Relaxed surfaces of Ba3Bi4 (Fdd2)

Miller indices refer to the conventional cell with roughly a = 16.5 Å, b = 20.2 Å, c = 6.8 Å. A slab's termination, or an adsorbate's site, needn't be the most stable one. Unless it was free, the lattice is the bulk crystal's, which may come from another functional.

A (120) slab (60 Ba and 80 Bi atoms), relaxed in r2SCAN+rVV10 with the first 34 atoms held:
140
Lattice="6.7483 0 0 0 39.4083 0 0 0 37.7985" pbc="T T F"
Bi 3.227 10.122 16.64
Bi 6.601 29.826 16.64
Ba 1.842 13.452 16.714
Ba 5.216 33.156 16.714
Bi 3.227 16.782 16.788
Bi 6.601 36.486 16.788
Bi 1.54 1.602 17.449
Bi 4.914 21.307 17.449
Ba 6.574 18.055 17.471
Ba 3.2 37.759 17.471
Bi 5.259 14.698 17.636
Bi 1.885 34.402 17.636
Bi 0.198 5.807 18.219
Bi 3.572 25.511 18.219
Ba 4.887 2.795 18.264
Ba 1.512 22.499 18.264
Ba 3.529 7.199 18.899
Ba 0.154 26.904 18.899
Ba 4.887 11.603 19.535
Ba 1.512 31.308 19.535
Bi 0.198 8.592 19.58
Bi 3.572 28.296 19.58
Bi 1.885 19.405 20.163
Bi 5.259 39.109 20.163
Bi 1.54 12.796 20.35
Ba 3.2 16.048 20.328
Bi 4.914 32.501 20.35
Ba 6.574 35.752 20.328
Bi 6.601 17.321 21.01
Bi 3.227 37.025 21.01
Ba 1.842 0.947 21.084
Ba 5.216 20.651 21.084
Bi 3.227 4.277 21.158
Bi 6.601 23.981 21.158
Ba 4.805 19.292 8.087
Bi 6.409 22.523 8.234
Bi 4.895 7.076 8.324
Bi 1.418 20.024 8.485
Ba 3 23.274 8.81
Bi 1.29 26.396 8.856
Ba 6.604 3.976 9.168
Ba 1.533 8.147 9.535
Ba 4.838 27.735 9.493
Bi 3.186 4.952 9.556
Bi 4.826 16.049 9.698
Bi 1.543 29.203 9.836
Bi 4.825 9.626 9.904
Ba 6.45 12.797 10.315
Bi 6.583 0.749 10.404
Ba 3.113 32.389 10.519
Ba 1.438 17.037 10.729
Bi 3.062 13.618 10.789
Bi 5.656 24.489 10.823
Bi 6.461 33.411 10.801
Ba 5.213 36.834 10.935
Ba 3.218 1.763 11.595
Bi 4.71 18.423 11.58
Bi 1.815 37.899 11.567
Ba 0.188 21.319 11.667
Bi 3.491 22.553 12.255
Ba 4.882 6.464 12.372
Ba 1.867 25.892 12.415
Bi 6.462 2.949 12.53
Bi 6.463 9.875 12.542
Bi 3.113 29.379 12.519
Bi 1.463 7.441 12.893
Bi 5.173 27.152 12.99
Ba 3.068 10.784 13.142
Bi 1.292 14.204 13.146
Ba 6.472 30.541 13.057
Bi 4.729 34.022 13.204
Ba 4.648 15.346 13.781
Ba 1.335 35.051 13.832
Bi 0.166 18.23 13.859
Bi 3.793 37.83 14.03
Ba 0.233 0.005 14.495
Ba 3.471 19.753 14.638
Ba 4.912 24.146 15.099
Bi 3.629 1.376 15.192
Ba 1.541 4.44 15.173
Bi 0.181 21.048 15.228
Bi 5.238 12.241 15.715
Bi 1.863 31.92 15.731
Bi 4.911 5.576 15.955
Ba 6.593 8.829 15.983
Bi 1.536 25.291 15.984
Ba 3.231 28.53 15.984
Ba 6.593 5.569 21.815
Bi 4.911 8.823 21.844
Ba 3.231 25.277 21.814
Bi 1.536 28.516 21.814
Bi 5.238 2.158 22.084
Bi 1.863 21.887 22.068
Ba 1.541 9.959 22.626
Bi 3.629 13.023 22.606
Bi 0.181 32.759 22.57
Ba 4.912 29.661 22.7
Ba 3.471 34.054 23.16
Ba 0.233 14.394 23.304
Bi 3.793 15.977 23.769
Bi 0.166 35.577 23.94
Ba 1.335 18.756 23.967
Ba 4.648 38.461 24.018
Bi 4.729 19.785 24.595
Bi 1.292 0.194 24.652
Ba 3.068 3.615 24.657
Ba 6.472 23.267 24.741
Bi 5.173 26.655 24.808
Bi 1.463 6.958 24.905
Bi 6.463 4.524 25.256
Bi 6.462 11.449 25.268
Bi 3.113 24.428 25.279
Ba 4.882 7.934 25.427
Ba 1.867 27.915 25.383
Bi 3.491 31.255 25.543
Ba 0.188 32.488 26.132
Ba 3.218 12.636 26.204
Bi 1.815 15.908 26.231
Bi 4.71 35.384 26.218
Ba 5.213 16.973 26.864
Bi 3.062 0.781 27.009
Bi 6.461 20.396 26.998
Bi 5.656 29.318 26.975
Ba 1.438 36.77 27.07
Ba 3.113 21.418 27.28
Bi 6.583 13.65 27.395
Ba 6.45 1.602 27.483
Bi 4.825 4.773 27.894
Bi 1.543 24.604 27.963
Bi 4.826 37.758 28.101
Bi 3.186 9.446 28.242
Ba 1.533 6.252 28.263
Ba 4.838 26.072 28.306
Ba 6.604 10.423 28.631
Bi 1.29 27.411 28.943
Ba 3 30.533 28.989
Bi 1.418 33.783 29.313
Bi 4.895 7.323 29.475
Bi 6.409 31.284 29.564
Ba 4.805 34.515 29.711
